Relaxed surfaces of TiZr6Sn9Ca16N32 (C2/m)

Miller indices refer to the conventional cell with roughly a = 13.5 Å, b = 13.2 Å, c = 9.4 Å, beta = 91.7°. A slab's termination, or an adsorbate's site, needn't be the most stable one. Unless it was free, the lattice is the bulk crystal's, which may come from another functional.

A (110) slab (32 Ca, 64 N, 18 Sn, 2 Ti and 12 Zr atoms), relaxed in r2SCAN with the first 64 atoms held:
128
Lattice="9.4033 0 0 0.2083 9.4372 0 0 0 31.7603" pbc="T T F"
N 2.175 9.129 12.232
N 9.156 1.979 12.275
Ca 2.186 2.156 12.346
N 6.847 4.413 12.281
Zr 4.598 4.522 12.342
Ca 9.299 4.522 12.342
N 4.525 6.777 12.266
Zr 2.269 6.9 12.331
Ca 7.01 6.889 12.338
Ca 4.702 9.241 12.342
Ti 9.403 9.241 12.342
Zr 6.926 2.145 12.353
N 4.67 2.268 12.417
N 2.348 4.632 12.403
N 9.442 7.066 12.408
N 7.228 9.353 12.452
N 9.365 9.22 14.518
N 6.885 2.102 14.592
N 4.557 4.48 14.599
N 2.245 6.839 14.593
Sn 4.618 2.215 14.703
Ca 9.337 2.215 14.703
Sn 2.311 4.585 14.698
Ca 7.019 4.584 14.715
Ca 4.702 6.927 14.704
Sn 9.403 6.953 14.677
Ca 2.394 9.294 14.693
Zr 7.134 9.301 14.682
N 2.39 2.329 14.815
N 9.48 4.688 14.796
N 7.158 7.04 14.79
N 4.878 9.367 14.804
N 9.327 6.882 16.945
N 4.557 2.157 16.97
N 2.236 4.517 16.958
Ca 2.384 6.965 17.047
Sn 7.093 6.982 17.046
N 7.056 9.276 16.951
Sn 2.311 2.259 17.073
Ca 7.019 2.276 17.072
Ca 4.702 4.62 17.059
Sn 9.403 4.62 17.059
N 4.846 7.084 17.149
Zr 4.806 9.339 17.059
Ca 9.507 9.339 17.059
N 0.077 2.359 17.174
N 7.168 4.724 17.16
N 2.556 9.402 17.168
N 2.245 2.201 19.329
N 9.327 4.553 19.323
N 7.013 6.912 19.304
N 4.734 9.311 19.315
Ca 4.702 2.314 19.414
Sn 9.403 2.288 19.441
Ca 2.384 4.657 19.403
Sn 7.093 4.656 19.421
Sn 4.786 7.026 19.415
Ca 9.469 7.026 19.416
Zr 2.478 9.377 19.437
Ca 7.218 9.385 19.426
N 7.158 2.401 19.526
N 4.846 4.761 19.52
N 2.519 7.139 19.526
N 0.039 0.021 19.601
Ca 9.304 9.137 7.444
Ca 6.832 2.087 7.518
N 2.009 4.301 7.539
Ca 4.513 4.441 7.472
N 9.108 6.666 7.548
Ca 2.197 6.779 7.481
N 4.327 1.92 7.577
N 6.818 9.048 7.596
N 9.299 2.174 7.737
N 6.991 4.547 7.706
Sn 9.228 4.462 7.748
Sn 6.912 6.827 7.746
N 4.654 6.869 7.702
Sn 2.132 2.099 7.77
N 2.342 9.208 7.767
Zr 4.624 9.186 7.762
N 2.032 2.011 9.945
N 9.118 4.357 9.93
N 6.803 6.709 9.919
N 4.541 9.125 9.859
Ca 4.507 2.146 9.984
Sn 9.186 2.087 10.011
Sn 6.875 4.45 9.986
Ca 2.196 4.478 9.97
Sn 4.563 6.801 9.958
Ca 9.274 6.84 9.984
Zr 2.217 9.175 9.971
Ca 7.043 9.206 9.991
N 6.955 2.211 10.054
N 4.642 4.56 10.052
N 2.321 6.942 10.064
N 9.444 9.266 10.159
N 9.37 2.131 21.745
N 2.385 9.313 21.699
Ti 0.039 0.108 21.846
Ca 2.401 2.342 21.777
N 4.882 2.446 21.811
Zr 7.09 2.398 21.822
N 7.048 4.586 21.77
Ca 9.499 4.686 21.769
N 2.565 4.803 21.811
Zr 4.793 4.765 21.802
N 4.733 6.945 21.759
N 0.265 7.138 21.798
Zr 2.445 7.111 21.774
Ca 7.216 7.052 21.767
Ca 4.881 9.404 21.774
N 7.194 0.083 21.915
N 9.581 9.417 23.849
Zr 7.105 0.004 23.983
Sn 4.777 2.34 24.005
N 7.075 2.286 24.024
Sn 2.473 4.719 24.02
Sn 0.165 7.06 23.957
N 4.725 4.633 24.058
N 2.404 7.003 24.066
N 4.899 0.138 24.166
N 2.597 2.517 24.22
N 0.29 4.861 24.206
N 7.401 7.254 24.202
Ca 2.374 0.026 24.26
Ca 0.122 2.407 24.259
Ca 7.201 4.744 24.31
Ca 4.883 7.111 24.288

A (110) slab (32 Ca, 64 N, 18 Sn, 2 Ti and 12 Zr atoms), relaxed in r2SCAN with the first 64 atoms held:
128
Lattice="9.4033 0 0 0.2083 9.4372 0 0 0 31.8242" pbc="T T F"
N 7.056 0.035 12.229
N 4.766 2.354 12.248
N 2.444 4.714 12.237
N 9.535 7.078 12.224
Ca 0.104 0.098 12.338
Zr 4.806 0.098 12.338
Ca 7.227 2.473 12.35
Sn 0.208 4.817 12.338
Ca 4.91 4.817 12.338
Ca 2.593 7.161 12.325
Sn 7.301 7.178 12.324
N 2.556 0.161 12.446
Sn 2.519 2.455 12.351
N 7.376 4.92 12.439
N 5.054 7.28 12.427
N 0.285 2.555 12.452
N 4.734 0.07 14.593
N 2.453 2.397 14.607
N 0.131 4.75 14.601
N 7.222 7.108 14.582
Zr 2.478 0.136 14.715
Ca 7.218 0.144 14.704
Sn 0.208 2.484 14.72
Ca 4.91 2.51 14.693
Ca 2.593 4.853 14.682
Sn 7.301 4.852 14.699
Ca 0.274 7.223 14.694
Sn 4.994 7.222 14.694
N 7.366 2.598 14.804
N 5.054 4.958 14.798
N 2.727 7.336 14.805
N 0.247 0.218 14.879
N 2.383 0.084 16.945
N 0.17 2.372 16.989
N 7.264 4.805 16.994
N 4.942 7.169 16.98
Zr 2.686 7.293 17.044
Ti 0.208 0.196 17.055
Ca 4.91 0.196 17.055
Ca 2.602 2.548 17.059
Zr 7.342 2.537 17.066
N 5.086 2.66 17.131
Ca 0.312 4.915 17.055
Zr 5.014 4.915 17.055
N 2.764 5.025 17.116
Ca 7.426 7.282 17.052
N 0.455 7.458 17.122
N 7.437 0.309 17.165
N 0.17 0.175 19.231
N 7.301 2.494 19.306
N 4.974 4.872 19.312
N 2.662 7.232 19.307
Ca 2.602 0.249 19.407
Zr 7.342 0.256 19.395
Ca 0.351 2.607 19.417
Sn 5.034 2.608 19.417
Sn 2.727 4.978 19.411
Ca 7.435 4.977 19.429
Sn 0.417 7.346 19.391
Ca 5.118 7.32 19.418
N 5.086 0.323 19.517
N 2.806 2.722 19.529
N 0.493 5.08 19.509
N 7.575 7.433 19.503
Ca 4.72 0.006 7.527
Ca 2.406 2.346 7.498
Ca 0.127 4.744 7.516
Ca 7.273 7.128 7.491
N 7.009 4.54 7.605
N 4.672 6.917 7.594
N 9.329 2.067 7.651
N 4.854 2.418 7.701
N 2.534 4.788 7.698
Zr 4.834 4.761 7.743
N 0.242 7.174 7.728
N 2.291 9.293 7.662
N 7.185 0.095 7.813
Zr 7.144 2.36 7.769
Zr 2.482 7.131 7.765
Ti 0.077 0.098 7.911
N 9.592 9.436 9.85
Zr 7.081 0.017 9.942
N 7.09 2.318 9.869
Sn 4.805 2.391 9.943
Sn 2.497 4.749 9.937
N 4.775 4.686 9.862
N 2.467 7.04 9.877
Sn 0.185 7.109 9.93
Ca 2.438 0.096 10.002
Ca 0.164 2.453 10.01
Ca 7.256 4.805 9.986
Ca 4.934 7.137 9.981
N 4.877 0.122 10.075
N 2.601 2.531 10.089
N 0.285 4.879 10.07
N 7.369 7.239 10.064
N 7.257 0.225 21.686
N 4.961 2.542 21.719
N 2.645 4.908 21.71
N 0.33 7.26 21.691
Ca 0.281 0.268 21.767
Zr 5.063 0.303 21.81
Sn 2.738 2.682 21.811
Ca 7.415 2.655 21.786
N 0.489 2.758 21.836
Sn 0.423 5.022 21.774
Ca 5.09 4.986 21.773
N 7.575 5.108 21.837
Ca 2.781 7.317 21.757
Sn 7.515 7.375 21.757
N 5.264 7.46 21.813
N 2.754 0.34 21.904
Zr 2.671 0.284 24
N 4.943 0.271 23.993
Sn 0.384 2.647 24.008
N 0.313 4.937 24.042
Sn 7.472 5.013 24.014
N 7.398 7.292 24.027
Sn 5.159 7.364 23.985
N 2.64 2.608 24.059
N 0.482 0.424 24.159
N 7.597 2.818 24.225
N 5.281 5.171 24.217
Ca 0.468 7.393 24.244
N 2.966 7.549 24.179
Ca 7.394 0.337 24.29
Ca 5.102 2.707 24.29
Ca 2.784 5.039 24.29

A (001) slab (32 Ca, 64 N, 18 Sn, 2 Ti and 12 Zr atoms), relaxed in r2SCAN with the first 64 atoms held:
128
Lattice="9.4395 0 0 -0.2008 9.4374 0 0 0 31.7631" pbc="T T F"
N 0.181 2.16 12.213
N 2.465 4.506 12.246
N 4.786 6.877 12.246
N 7.083 9.211 12.213
Ca 2.625 2.058 12.334
Sn 7.337 2.058 12.314
Zr 0.211 4.414 12.334
Ca 4.931 4.414 12.334
Ca 7.237 6.77 12.334
Ca 0.11 9.133 12.334
Zr 4.83 9.133 12.334
N 5.075 1.951 12.421
N 7.396 4.322 12.421
Sn 2.524 6.77 12.354
N 0.241 6.668 12.454
N 2.578 9.055 12.454
N 7.272 2.122 14.545
N 0.197 4.474 14.586
N 2.461 6.832 14.625
N 4.77 9.145 14.586
Ca 0.309 1.996 14.692
Sn 5.019 2.002 14.672
Ca 2.638 4.351 14.701
Sn 7.344 4.377 14.672
Zr 0.224 6.741 14.713
Ca 4.945 6.707 14.701
Zr 2.504 9.07 14.713
Ca 7.249 9.086 14.692
N 2.766 1.894 14.785
N 5.088 4.26 14.794
N 7.404 6.631 14.785
N 0.278 8.968 14.854
N 4.966 2.051 16.909
N 7.294 4.429 16.909
N 0.192 6.856 16.948
N 2.388 9.1 16.948
Sn 2.702 1.93 17.033
Ca 7.441 1.956 16.995
Ca 0.315 4.312 17.033
Sn 5.034 4.312 17.033
Sn 7.367 6.695 17.033
Ti 0.214 9.031 17.033
Ca 4.934 9.031 17.033
N 0.437 1.769 17.118
Ca 2.628 6.669 17.071
N 7.48 8.963 17.118
N 2.775 4.196 17.157
N 5.103 6.574 17.157
N 0.15 9.094 19.212
N 2.665 1.994 19.281
N 4.981 4.365 19.272
N 7.302 6.731 19.281
N 7.608 1.793 19.441
Zr 0.405 1.884 19.353
Ca 5.123 1.918 19.365
Sn 2.724 4.248 19.394
Ca 7.431 4.274 19.365
Ca 0.32 6.629 19.374
Sn 5.05 6.623 19.394
Ca 2.618 8.977 19.374
Zr 7.363 8.992 19.353
N 0.432 4.151 19.48
N 2.796 6.503 19.521
N 5.098 8.917 19.48
Ca 7.301 2.094 7.417
N 4.73 2.263 7.51
Ca 0.12 4.495 7.48
N 7.077 4.661 7.51
Ca 2.437 6.855 7.52
Ca 4.747 9.222 7.48
N -0.027 7.139 7.623
N 2.101 9.313 7.623
N 0.265 2.033 7.74
N 2.595 4.383 7.731
Sn 4.87 4.473 7.727
N 4.912 6.75 7.731
N 7.212 9.129 7.74
Sn 2.514 2.103 7.757
Sn 7.19 6.879 7.757
Ti 0.121 9.122 7.874
N -0.021 9.262 9.809
Zr 0.189 2.137 9.917
N 2.471 2.2 9.932
N 4.781 4.561 9.904
N 7.091 6.92 9.932
Zr 7.106 9.203 9.917
N 7.417 1.98 10.006
Ca 4.933 2.111 9.954
N 0.235 4.355 10.044
Sn 2.52 4.458 9.992
Ca 7.233 4.46 9.954
Ca 0.136 6.788 9.995
Sn 4.835 6.823 9.992
N 4.89 9.11 10.044
Ca 2.455 9.157 9.995
N 2.602 6.694 10.084
N 0.379 1.964 21.637
N 7.283 9.017 21.637
Ca 2.827 1.884 21.727
Sn 7.541 1.858 21.704
Ca 5.116 4.233 21.725
N 2.661 4.31 21.667
Ca 7.415 6.571 21.727
N 4.987 6.685 21.667
Ca 0.282 8.965 21.729
N 5.282 1.762 21.766
N 7.59 4.119 21.766
Zr 0.421 4.167 21.76
Sn 2.758 6.541 21.784
Zr 5.081 8.927 21.76
N 0.439 6.475 21.865
N 2.775 8.861 21.865
Sn 5.179 1.848 23.945
Sn 7.501 4.22 23.945
N 0.38 4.261 23.95
N 4.986 8.966 23.95
N 7.45 1.948 23.959
Zr 0.398 6.568 23.959
N 2.672 6.625 24.031
Zr 2.681 8.899 23.959
N 2.993 1.663 24.146
N 7.64 6.409 24.146
N 0.517 8.734 24.1
Ca 0.499 1.838 24.21
N 5.31 4.042 24.174
Ca 2.834 4.165 24.242
Ca 5.135 6.515 24.242
Ca 7.412 8.899 24.21
